Relaxed structures from a DFT study of an O vacancy holding one H in amorphous InGaZnO4 of low density (4.75 g/cm³)

They can include metastable forms and reference structures, such as a clean host or a free molecule. Learned potentials proposed many of the starting structures, and made any amorphous part.

A periodic cell (Ga24HIn24O95Zn24, charge +1), relaxed in r2SCAN:
168
Lattice="13.9141 0 0 0 13.9141 0 0 0 13.9141" pbc="T T T"
O 12.022 2.228 0.038
O 6.238 9.001 0.122
O 3.745 5.942 0.332
O 11.052 8.818 0.252
Zn 2.237 9.921 0.291
Zn 4.787 1.425 0.377
O 6.807 1.54 0.516
In 7.312 7.23 0.558
O 6.635 12.284 0.572
O 4.062 13.575 0.628
In 11.052 10.942 0.687
H 13.88 5.466 0.777
O 1.436 8.221 0.837
In 13.261 8.536 0.757
O 8.947 10.763 1.036
Zn 9.266 4.836 1.232
O 13.081 10.557 1.182
O 11.246 4.379 1.391
O 4.867 3.186 1.573
Zn 2.702 6.987 1.598
O 8.991 6.663 1.73
Ga 5.21 12.594 1.661
Zn 5.468 9.082 1.859
O 11.107 0.497 2.024
Zn 10.383 7.961 1.972
Zn 6.679 2.641 2.113
Zn 12.511 5.589 2.149
O 2.115 10.876 2.107
O 12.31 7.491 2.342
In 11.583 2.484 2.353
O 7.995 4.154 2.524
O 6.313 7.38 2.488
O 3.811 8.398 2.693
O 5.012 10.881 2.705
O 10.79 11.704 2.746
In 0.212 11.234 2.835
Ga 9.115 10.86 2.859
Zn 4.131 4.111 3.062
O 2.937 5.713 3.102
Zn 7.598 6.047 3.214
O 9.673 9.177 3.291
Ga 3.284 10.104 3.275
Ga 11.583 13.215 3.344
O 5.623 13.374 3.308
O 13.359 2.486 3.384
O 13.465 13.094 3.356
O 7.033 2.011 3.918
O 10.136 2.658 3.924
O 12.558 5.281 4.02
In 4.758 6.983 4.029
Ga 8.406 3.262 4.108
O 7.9 11.468 4.064
Ga 6.091 11.753 4.066
O 5.674 5.106 4.223
Zn 12.676 7.206 4.405
O 3.935 2.838 4.557
Ga 1.873 5.836 4.649
O 0.754 7.299 4.584
O 13.89 10.19 4.593
O 8.513 6.699 4.739
In 13.648 0.854 4.764
In 5.327 1.212 4.766
Ga 13.283 3.805 4.761
O 11.649 0.136 4.979
O 2.855 9.724 4.987
O 1.113 4.267 5.157
In 9.53 8.383 5.168
Ga 1.192 8.953 5.227
O 5.468 11.042 5.627
O 8.241 4.133 5.686
O 3.396 6.151 5.684
O 11.491 8.001 5.653
O 1.45 1.101 5.753
In 10.719 1.83 5.765
Zn 2.236 2.801 5.787
O 4.321 13.703 5.82
O 5.767 7.499 5.886
O 12.604 2.616 5.991
In 4.711 4.321 5.982
Zn 8.371 11.459 6.021
Zn 13.884 11.394 6.223
In 7.382 6.064 6.299
O 8.194 9.497 6.344
O 1.635 12.148 6.487
O 5.727 2.08 6.806
In 6.005 9.362 6.787
O 9.817 12.351 6.843
Ga 5.339 12.555 6.81
O 7.12 12.837 6.844
Zn 2.564 13.802 6.756
O 9.096 1.505 6.923
O 1.14 9.066 7.066
In 7.547 2.94 7.194
Zn 3.962 7.196 7.177
Zn 12.021 8.94 7.177
O 12.481 10.823 7.236
O 3.312 3.46 7.287
In 2.747 10.598 7.305
O 6.121 4.838 7.481
O 4.086 9.057 7.651
O 8.587 6.807 7.892
In 8.663 13.677 8.004
Ga 4.349 2.214 8.132
O 4.197 11.927 8.085
Zn 8.556 8.767 8.269
In 10.953 11.532 8.369
O 3.423 0.695 8.482
O 10.342 9.381 8.482
O 6.809 9.494 8.729
O 8.603 3.736 8.759
O 12.87 8.453 8.932
Ga 0.669 9.056 8.861
O 4.083 6.588 8.969
Ga 8.629 5.539 9.201
O 1.542 10.67 9.225
O 7.75 0.797 9.613
O 5.158 2.977 9.647
O 9.833 12.836 9.581
In 5.281 5.125 9.655
O 6.146 12.253 9.789
In 4.202 13.222 9.792
Zn 3.627 8.163 9.889
Ga 11.507 9.148 9.958
Ga 5.903 10.443 9.987
Zn 8.121 2.573 10.127
O 1.607 8.05 10.086
O 7.137 5.778 10.287
O 11.625 10.907 10.388
O 4.118 9.991 10.461
O 9.761 5.299 10.647
Ga 2.399 10.741 10.845
Ga 7.074 13.468 10.806
O 10.999 7.953 11.22
O 5.456 0.429 11.261
Zn 11.307 6.1 11.294
O 2.99 12.449 11.303
Ga 5.438 2.285 11.352
In 10.075 11.945 11.424
O 7.183 3.047 11.713
O 4.575 5.109 11.686
O 6.37 10.061 11.729
Ga 1.169 8.106 11.871
In 8.13 5.326 12.059
O 3.79 7.991 12.052
O 8.054 12.627 12.102
O 1.563 6.224 12.233
O 1.532 9.887 12.27
O 9.329 10.175 12.28
O 12.364 4.999 12.454
Ga 3.41 6.26 12.464
Ga 9.977 8.519 12.644
Ga 4.871 9.388 12.571
O 13.43 7.669 12.736
O 4.424 2.58 12.816
O 8.674 7.266 12.856
Zn 3.727 12.484 13.036
Ga 13.889 5.893 13.121
O 11.202 12.438 13.157
O 9.202 0.9 13.313
Zn 8.167 2.488 13.322
O 9.477 4.032 13.317
In 7.559 10.758 13.317
Ga 11.339 3.829 13.468
O 3.966 10.623 13.626
In 5.041 4.373 13.716
O 6.918 5.281 13.788
In 11.071 0.421 13.865
Zn 7.707 13.75 13.888

A periodic cell (Ga24HIn24O95Zn24, charge +1), relaxed in HSE06:
168
Lattice="13.9141 0 0 0 13.9141 0 0 0 13.9141" pbc="T T T"
O 12.036 2.22 -0.001
O 6.258 8.998 0.129
O 11.042 8.844 0.247
O 3.703 5.919 0.324
Zn 2.222 9.905 0.288
Zn 4.778 1.434 0.375
O 6.801 1.54 0.517
In 7.311 7.218 0.547
O 6.63 12.276 0.567
O 4.066 13.571 0.627
In 11.066 10.956 0.686
H 13.896 5.445 0.764
In 13.252 8.53 0.776
O 1.415 8.22 0.87
O 8.964 10.813 1.022
Zn 9.281 4.829 1.235
O 13.079 10.546 1.202
O 11.256 4.342 1.392
O 4.86 3.203 1.564
Zn 2.691 6.977 1.61
O 8.991 6.659 1.714
Ga 5.214 12.599 1.662
Zn 5.496 9.078 1.874
O 11.158 0.496 2.002
Zn 10.37 7.979 1.959
Zn 6.668 2.651 2.107
O 2.12 10.875 2.104
Zn 12.485 5.578 2.172
O 12.292 7.478 2.333
In 11.591 2.47 2.359
O 8.006 4.147 2.525
O 6.321 7.363 2.476
O 3.832 8.39 2.697
O 5.023 10.881 2.708
O 10.801 11.717 2.739
Ga 9.123 10.887 2.845
In 0.231 11.239 2.832
Zn 4.115 4.109 3.067
O 2.918 5.715 3.119
Zn 7.617 6.05 3.209
O 9.646 9.193 3.275
Ga 3.295 10.098 3.26
Ga 11.611 13.217 3.329
O 5.621 13.374 3.306
O 13.354 2.497 3.396
O 13.489 13.094 3.352
O 7.022 2.009 3.913
O 10.134 2.626 3.921
O 12.545 5.279 4.041
In 4.766 6.98 4.031
Ga 8.408 3.243 4.099
O 7.914 11.492 4.055
Ga 6.104 11.762 4.06
O 5.649 5.106 4.223
Zn 12.668 7.199 4.426
O 3.94 2.839 4.57
O 0.747 7.306 4.618
O 13.906 10.206 4.587
In 13.662 0.862 4.75
Ga 1.871 5.848 4.67
O 8.51 6.703 4.747
In 5.327 1.228 4.779
Ga 13.28 3.811 4.781
O 11.675 0.146 4.958
O 2.85 9.734 4.962
In 9.512 8.395 5.143
O 1.105 4.28 5.173
Ga 1.202 8.968 5.228
O 11.463 8.025 5.642
O 5.514 11.06 5.631
O 1.447 1.101 5.747
O 8.233 4.129 5.666
O 3.4 6.161 5.689
In 10.73 1.817 5.76
Zn 2.23 2.808 5.798
O 4.347 13.712 5.825
O 5.782 7.51 5.869
O 12.595 2.618 5.996
In 4.704 4.335 5.983
Zn 8.372 11.475 6.029
Zn 13.886 11.382 6.231
In 7.381 6.065 6.296
O 8.202 9.501 6.335
O 1.635 12.142 6.523
O 5.743 2.082 6.817
In 6.012 9.367 6.774
Ga 5.357 12.562 6.818
Zn 2.573 13.798 6.753
O 9.118 1.509 6.926
O 9.829 12.347 6.866
O 7.136 12.84 6.888
O 1.149 9.08 7.066
In 7.559 2.941 7.171
Zn 3.965 7.216 7.181
Zn 11.988 8.945 7.185
O 3.325 3.461 7.284
In 2.748 10.61 7.339
O 12.482 10.822 7.254
O 6.12 4.846 7.459
O 4.098 9.083 7.601
O 8.564 6.795 7.9
In 8.698 13.683 8.012
Ga 4.36 2.222 8.134
O 4.194 11.954 8.08
Zn 8.549 8.762 8.262
In 10.97 11.535 8.384
O 3.437 0.706 8.491
O 10.333 9.389 8.496
O 8.581 3.727 8.748
O 6.803 9.507 8.718
O 12.863 8.448 8.931
Ga 0.661 9.049 8.851
O 4.098 6.598 8.968
Ga 8.602 5.523 9.197
O 1.537 10.653 9.237
O 7.776 0.769 9.618
O 5.149 2.995 9.65
O 9.882 12.851 9.59
In 5.264 5.129 9.668
O 6.116 12.241 9.819
In 4.192 13.228 9.796
Zn 3.61 8.13 9.941
Ga 11.502 9.142 9.959
Ga 5.891 10.43 9.989
Zn 8.14 2.549 10.119
O 1.581 8.037 10.084
O 7.121 5.754 10.296
O 4.107 9.974 10.443
O 11.622 10.894 10.398
O 9.74 5.291 10.638
Ga 2.402 10.73 10.847
Ga 7.065 13.457 10.802
O 5.458 0.441 11.234
O 11.003 7.947 11.224
Ga 5.444 2.29 11.345
Zn 11.296 6.085 11.263
O 2.989 12.438 11.3
In 10.082 11.942 11.424
O 7.194 3.029 11.701
O 4.533 5.105 11.681
O 6.359 10.065 11.736
Ga 1.115 8.105 11.857
In 8.13 5.33 12.059
O 3.832 7.973 12.056
O 8.061 12.633 12.097
O 1.54 6.239 12.227
O 1.528 9.867 12.261
O 9.319 10.175 12.264
O 12.352 4.997 12.449
Ga 3.381 6.259 12.465
Ga 9.974 8.524 12.638
Ga 4.887 9.374 12.593
O 4.434 2.587 12.808
O 13.415 7.666 12.762
O 8.679 7.262 12.857
Zn 3.705 12.467 13.047
Ga 13.874 5.885 13.117
O 11.209 12.442 13.153
Zn 8.168 2.473 13.31
O 9.479 4.034 13.318
In 7.566 10.771 13.305
O 9.215 0.895 13.361
Ga 11.34 3.817 13.459
O 3.951 10.603 13.618
In 5.017 4.38 13.705
In 11.092 0.423 13.847
O 6.888 5.295 13.754
Zn 7.711 13.749 13.91

A periodic cell (Ga24HIn24O95Zn24, net moment 1 μB), relaxed in r2SCAN:
168
Lattice="13.9141 0 0 0 13.9141 0 0 0 13.9141" pbc="T T T"
O 12.108 2.23 0.043
O 6.372 9.011 0.117
Zn 7.804 13.722 0.093
O 11.112 8.86 0.23
Zn 2.285 9.852 0.265
O 6.748 1.517 0.352
In 3.194 3.512 0.446
O 3.569 5.628 0.366
In 7.395 7.207 0.485
O 4.069 13.463 0.492
O 6.703 12.269 0.649
H 0.15 5.247 0.7
In 11.155 10.978 0.689
In 13.278 8.456 0.781
Zn 8.959 4.748 0.935
O 1.446 8.197 0.896
O 9.056 10.921 0.998
O 13.153 10.51 1.193
O 11.073 4.28 1.376
Zn 2.681 6.91 1.582
Ga 5.193 12.625 1.628
O 9.115 6.599 1.661
O 4.601 2.987 1.843
Zn 6.476 2.634 1.917
Zn 10.336 8.051 1.904
Zn 5.584 9.078 1.851
O 11.268 0.42 2.003
O 2.174 10.866 2.053
In 11.558 2.44 2.342
O 7.882 4.127 2.44
Zn 11.845 5.622 2.377
O 12.239 7.479 2.367
O 6.392 7.358 2.46
O 3.874 8.362 2.588
O 5.068 10.854 2.682
Ga 9.14 10.952 2.83
In 0.296 11.231 2.821
O 10.884 11.657 2.802
O 2.938 5.721 3.14
Zn 7.754 6.061 3.098
Zn 4.191 4.146 3.241
O 9.531 9.208 3.207
Ga 3.347 10.063 3.196
O 5.532 13.384 3.294
O 13.306 2.52 3.439
Ga 11.671 13.18 3.378
O 13.548 13.053 3.498
O 6.894 2.007 3.786
O 10.036 2.537 3.864
Ga 8.305 3.196 3.978
In 4.804 6.999 3.976
O 7.93 11.585 4.035
Ga 6.1 11.796 4.028
O 12.36 5.318 4.169
O 5.646 5.118 4.338
Zn 12.689 7.251 4.411
O 0.74 7.311 4.542
O 0.013 10.188 4.582
In 5.225 1.28 4.739
O 3.816 2.898 4.737
Ga 1.847 5.845 4.658
O 8.612 6.685 4.663
Ga 13.191 3.848 4.806
In 13.629 0.911 4.851
O 2.892 9.696 4.903
O 11.65 0.132 4.996
In 9.515 8.433 5.102
O 1.026 4.318 5.228
Ga 1.234 8.952 5.193
O 8.234 4.1 5.566
O 11.48 8.115 5.585
O 5.501 11.117 5.609
In 10.637 1.799 5.739
O 3.347 6.205 5.709
O 5.815 7.572 5.776
O 4.285 13.766 5.841
O 1.373 1.164 5.945
O 12.507 2.631 6.016
Zn 2.149 2.876 5.976
Zn 8.365 11.561 6.007
In 4.6 4.397 6.081
In 7.368 6.064 6.137
Zn 13.866 11.474 6.127
O 8.231 9.571 6.296
O 1.626 12.18 6.48
In 6.067 9.408 6.719
O 5.702 2.125 6.831
Ga 5.322 12.61 6.81
Zn 2.569 13.834 6.832
O 9.773 12.434 6.901
O 7.1 12.892 6.878
O 9.068 1.496 6.978
O 1.283 8.948 7.036
In 7.555 2.958 7.105
Zn 3.819 7.408 7.088
Zn 12.009 9.033 7.117
O 12.468 10.911 7.162
In 2.74 10.643 7.298
O 6.142 4.906 7.401
O 3.291 3.516 7.464
O 4.165 9.195 7.557
O 8.571 6.793 7.767
O 4.132 12.028 8.069
In 8.587 13.706 8.129
Ga 4.396 2.252 8.22
Zn 8.586 8.741 8.206
O 10.355 9.412 8.447
In 10.962 11.596 8.355
O 3.467 0.744 8.592
O 6.842 9.459 8.69
O 8.397 3.731 8.802
O 4.03 6.657 8.824
O 12.891 8.476 8.829
Ga 0.727 8.95 8.806
Ga 8.608 5.554 9.114
O 1.562 10.569 9.196
In 5.364 5.281 9.388
O 9.899 12.926 9.612
O 7.535 0.709 9.738
O 5.331 3.056 9.668
O 6.141 12.193 9.763
Ga 11.549 9.165 9.896
In 4.191 13.204 9.864
Zn 7.494 2.572 10.015
Zn 3.641 8.021 10.03
Ga 5.921 10.378 9.961
O 1.607 7.944 10.073
O 7.137 5.916 10.217
O 11.658 10.928 10.331
O 9.78 5.418 10.524
O 4.152 9.859 10.484
Ga 2.415 10.618 10.817
Ga 6.954 13.35 10.961
O 11.151 7.982 11.204
Zn 11.338 6.09 11.282
O 2.907 12.329 11.251
O 4.499 5.008 11.378
In 10.13 11.969 11.418
Ga 5.189 3.323 11.582
O 6.432 10.065 11.709
O 5.31 13.848 11.701
O 7.066 3.264 11.759
Ga 1.149 7.971 11.855
In 8.169 5.36 11.967
O 4.082 7.759 12.075
O 1.662 6.156 12.22
O 1.603 9.722 12.248
O 8.133 12.624 12.161
O 9.4 10.196 12.251
O 12.388 4.971 12.431
Ga 3.541 6.068 12.518
Ga 10.075 8.549 12.588
Ga 4.985 9.291 12.559
O 4.126 2.487 12.758
O 8.775 7.315 12.782
O 13.473 7.543 12.781
Zn 3.9 12.338 12.879
O 9.549 3.937 13.097
Ga 0.063 5.762 13.144
O 11.309 12.453 13.126
Zn 8.141 2.464 13.181
In 7.63 10.771 13.311
Zn 5.059 0.952 13.445
Ga 11.359 3.804 13.445
O 9.244 0.939 13.513
O 4.024 10.492 13.575
In 11.158 0.431 13.838
O 7.192 5.263 13.794

A periodic cell (Ga24HIn24O95Zn24, net moment 1 μB), relaxed in HSE06:
168
Lattice="13.9141 0 0 0 13.9141 0 0 0 13.9141" pbc="T T T"
O 12.114 2.221 0.006
O 6.383 9.018 0.12
Zn 7.805 13.724 0.09
O 11.115 8.884 0.215
O 6.745 1.515 0.34
Zn 2.268 9.845 0.268
In 3.177 3.484 0.444
O 3.524 5.597 0.361
In 7.404 7.215 0.465
O 4.084 13.456 0.481
O 6.706 12.262 0.639
H 0.149 5.212 0.68
In 11.162 10.987 0.693
In 13.273 8.453 0.793
Zn 8.95 4.757 0.922
O 1.435 8.191 0.904
O 9.066 10.934 0.986
O 13.141 10.494 1.242
O 11.102 4.257 1.373
O 9.123 6.609 1.629
Zn 2.672 6.894 1.592
Ga 5.211 12.635 1.628
Zn 6.445 2.62 1.914
O 4.571 2.994 1.853
Zn 10.339 8.064 1.888
Zn 5.607 9.072 1.865
O 11.329 0.43 1.991
O 2.16 10.85 2.071
In 11.569 2.439 2.344
O 7.881 4.126 2.429
Zn 11.863 5.606 2.38
O 6.408 7.343 2.431
O 12.232 7.468 2.352
O 3.889 8.354 2.6
O 5.073 10.846 2.69
Ga 9.139 10.965 2.818
O 10.875 11.685 2.789
In 0.299 11.208 2.854
Zn 7.79 6.086 3.083
O 2.916 5.722 3.159
O 9.527 9.221 3.191
Ga 3.357 10.057 3.193
Zn 4.169 4.144 3.262
O 5.54 13.372 3.292
Ga 11.687 13.187 3.374
O 13.303 2.527 3.455
O 13.556 13.02 3.545
O 6.881 2.005 3.785
O 10.034 2.526 3.855
Ga 8.3 3.188 3.957
In 4.824 7.018 3.985
O 7.938 11.589 4.032
Ga 6.107 11.793 4.031
O 12.365 5.316 4.177
O 5.594 5.129 4.35
Zn 12.668 7.251 4.42
O 0.724 7.32 4.558
O 0.037 10.183 4.631
Ga 1.839 5.86 4.668
O 8.683 6.637 4.656
In 5.234 1.312 4.784
O 3.83 2.918 4.786
Ga 13.197 3.858 4.824
In 13.633 0.928 4.852
O 2.883 9.711 4.894
O 11.663 0.157 4.981
In 9.485 8.432 5.071
O 1.026 4.33 5.248
Ga 1.256 8.94 5.22
O 8.209 4.085 5.545
O 5.975 7.612 5.632
O 11.451 8.149 5.564
O 5.554 11.118 5.629
In 10.644 1.81 5.728
O 3.318 6.273 5.733
O 4.315 13.764 5.84
O 1.373 1.156 5.942
O 12.502 2.641 6.021
Zn 2.152 2.875 5.993
Zn 8.363 11.562 6.025
In 4.557 4.486 6.102
In 7.389 6.059 6.113
Zn 13.861 11.503 6.13
O 8.25 9.567 6.295
O 1.637 12.155 6.523
In 6.059 9.355 6.701
Ga 5.356 12.613 6.817
Zn 2.589 13.826 6.828
O 5.729 2.096 6.866
O 9.788 12.423 6.926
O 7.127 12.903 6.912
O 9.091 1.507 6.974
In 7.561 2.953 7.087
O 1.452 8.735 7.073
Zn 11.958 9.053 7.109
Zn 3.39 7.488 7.21
O 12.488 10.919 7.19
In 2.78 10.658 7.325
O 6.129 4.935 7.384
O 3.303 3.532 7.473
O 4.171 9.194 7.508
O 8.56 6.781 7.76
O 4.141 12.063 8.066
In 8.63 13.72 8.131
Ga 4.408 2.266 8.222
Zn 8.585 8.74 8.191
In 10.982 11.603 8.373
O 10.358 9.42 8.459
O 3.482 0.76 8.605
O 6.83 9.455 8.674
O 8.375 3.723 8.783
O 3.956 6.655 8.841
O 12.898 8.484 8.799
Ga 0.739 8.91 8.798
Ga 8.579 5.541 9.099
O 1.571 10.53 9.171
In 5.336 5.307 9.359
O 9.939 12.938 9.623
O 7.566 0.698 9.735
O 5.328 3.087 9.664
O 6.12 12.175 9.782
Ga 11.563 9.162 9.888
In 4.193 13.217 9.87
Zn 7.476 2.566 10.008
Ga 5.918 10.36 9.959
O 1.586 7.934 10.099
Zn 3.632 7.981 10.11
O 7.111 5.9 10.203
O 11.663 10.919 10.338
O 9.75 5.416 10.51
O 4.145 9.839 10.472
Ga 2.417 10.603 10.804
Ga 6.957 13.344 10.944
Zn 11.322 6.075 11.248
O 11.164 7.978 11.195
O 2.908 12.315 11.232
O 4.489 5.029 11.365
In 10.142 11.969 11.42
Ga 5.19 3.352 11.574
O 6.422 10.058 11.713
O 5.319 13.877 11.664
O 7.064 3.267 11.752
Ga 1.125 7.973 11.874
In 8.159 5.37 11.951
O 4.087 7.752 12.117
O 8.135 12.624 12.147
O 1.649 6.16 12.219
O 1.59 9.724 12.238
O 9.396 10.2 12.232
O 12.376 4.965 12.413
Ga 3.524 6.055 12.525
Ga 10.082 8.558 12.572
Ga 4.995 9.286 12.584
O 4.133 2.51 12.75
O 8.781 7.327 12.765
O 13.467 7.537 12.807
Zn 3.855 12.323 12.89
O 9.55 3.942 13.102
Ga 0.049 5.747 13.128
O 11.308 12.457 13.133
Zn 8.147 2.456 13.167
In 7.638 10.78 13.296
Zn 5.057 0.952 13.41
Ga 11.359 3.794 13.436
O 9.256 0.936 13.529
O 4.005 10.479 13.571
In 11.167 0.435 13.832
O 7.194 5.288 13.766

A periodic cell (Ga24HIn24O95Zn24, charge -1), relaxed in r2SCAN:
168
Lattice="13.9141 0 0 0 13.9141 0 0 0 13.9141" pbc="T T T"
In 11.21 0.545 0.036
O 6.294 9 0.124
O 9.23 0.928 0.151
O 11.027 8.894 0.22
Zn 7.708 13.745 0.198
Zn 4.678 1.419 0.344
O 3.67 5.962 0.298
Zn 2.232 9.889 0.268
O 6.67 1.53 0.459
In 7.352 7.186 0.54
In 11.08 11.05 0.649
O 6.581 12.261 0.574
O 3.986 13.547 0.614
H 0.057 5.45 0.66
In 13.208 8.499 0.76
O 1.391 8.245 0.877
O 8.968 10.839 1.004
O 11.317 4.314 1.111
O 13.073 10.543 1.186
Zn 9.422 4.653 1.305
In 0.156 1.683 1.525
O 4.746 3.197 1.532
Zn 2.626 6.956 1.6
Ga 5.137 12.565 1.641
O 9.051 6.585 1.689
O 12.304 0.267 1.765
Zn 10.355 7.977 1.917
Zn 5.51 9.049 1.861
Zn 6.596 2.682 2.015
Zn 12.301 5.442 2.149
O 2.144 10.884 2.079
O 12.253 7.409 2.295
O 7.915 4.182 2.454
O 6.349 7.357 2.478
O 3.822 8.363 2.655
O 5.016 10.842 2.689
O 10.76 11.926 2.659
Ga 9.16 10.959 2.826
In 0.24 11.148 2.824
Zn 4.05 4.066 3.074
O 2.868 5.685 3.095
Zn 7.693 6.054 3.166
O 9.725 9.261 3.242
Ga 3.293 10.065 3.242
Ga 11.802 13.293 3.295
O 5.548 13.353 3.282
O 13.757 2.311 3.556
O 6.824 2.064 3.841
O 9.894 2.577 3.845
O 12.589 5.251 3.986
In 4.744 6.943 3.994
O 7.903 11.501 4.028
Ga 6.089 11.755 4.028
O 13.551 12.766 3.96
Ga 8.261 3.242 4.057
O 5.57 5.051 4.207
Zn 12.679 7.186 4.338
O 13.847 10.028 4.527
O 3.789 2.833 4.6
O 0.745 7.275 4.554
Ga 13.286 3.738 4.675
Ga 1.838 5.809 4.663
O 8.515 6.734 4.729
In 5.207 1.23 4.753
O 11.584 0.179 4.924
O 2.835 9.718 4.947
In 13.578 0.879 5.09
In 9.543 8.424 5.109
Ga 1.194 8.907 5.231
O 1.049 4.308 5.287
In 10.583 1.888 5.59
O 8.067 4.166 5.626
O 11.502 8.024 5.596
O 5.477 11.057 5.597
O 3.37 6.168 5.677
O 5.761 7.514 5.827
Zn 13.782 11.587 5.83
O 4.268 13.7 5.822
O 12.479 2.657 5.95
Zn 2.141 2.832 5.911
In 4.662 4.319 5.997
Zn 8.36 11.493 5.996
O 1.344 1.149 6.145
In 7.341 6.089 6.274
O 8.19 9.522 6.29
O 1.594 12.124 6.445
In 6.008 9.366 6.75
O 5.673 2.108 6.789
O 9.804 12.378 6.818
Ga 5.327 12.563 6.785
O 7.106 12.85 6.842
Zn 2.541 13.753 6.842
O 9.053 1.536 6.925
Zn 12.074 9.066 7.048
O 1.236 8.944 7.064
O 12.551 10.938 7.109
In 7.509 2.956 7.173
Zn 3.894 7.242 7.157
In 2.712 10.608 7.264
O 3.299 3.498 7.365
O 6.073 4.874 7.491
O 4.098 9.097 7.584
O 8.52 6.839 7.887
In 8.662 13.706 7.994
O 4.179 11.945 8.062
Ga 4.338 2.221 8.158
Zn 8.573 8.807 8.214
In 11.02 11.597 8.299
O 10.354 9.45 8.386
O 3.438 0.695 8.528
O 8.553 3.77 8.739
O 6.819 9.511 8.702
O 12.858 8.513 8.837
Ga 0.668 9.072 8.812
O 4.065 6.621 8.944
Ga 8.56 5.572 9.198
O 1.526 10.689 9.192
O 9.879 12.872 9.54
O 7.741 0.795 9.619
In 5.232 5.125 9.64
O 5.192 2.964 9.659
O 6.178 12.255 9.795
In 4.225 13.203 9.797
Zn 3.636 8.165 9.913
Ga 11.492 9.19 9.872
Ga 5.904 10.444 9.968
Zn 8.09 2.594 10.099
O 1.592 8.088 10.063
O 7.089 5.735 10.322
O 11.655 10.942 10.321
O 4.114 10.008 10.375
O 9.734 5.367 10.603
Ga 2.405 10.723 10.801
Ga 7.078 13.482 10.838
O 10.975 8.015 11.148
Zn 11.296 6.156 11.232
O 5.435 0.397 11.277
O 2.979 12.429 11.284
Ga 5.449 2.253 11.368
In 10.133 12.011 11.395
O 4.463 5.098 11.641
O 7.206 2.925 11.745
O 6.355 10.132 11.734
Ga 1.072 8.136 11.822
O 3.905 7.998 12.014
In 8.153 5.295 12.074
O 1.534 6.301 12.172
O 1.546 9.881 12.245
O 9.321 10.225 12.198
O 8.121 12.767 12.159
O 12.369 5.044 12.306
Ga 3.367 6.306 12.431
Ga 9.972 8.568 12.599
Ga 4.939 9.372 12.634
O 13.38 7.698 12.716
O 4.358 2.578 12.77
O 8.692 7.289 12.828
O 11.985 2.125 12.966
Zn 3.694 12.454 13.019
Ga 13.851 5.887 13.06
O 11.18 12.531 13.128
O 9.421 3.989 13.249
Ga 11.344 3.753 13.269
In 7.598 10.825 13.288
Zn 8.219 2.394 13.368
O 3.967 10.601 13.636
In 4.954 4.38 13.674
O 6.808 5.325 13.697
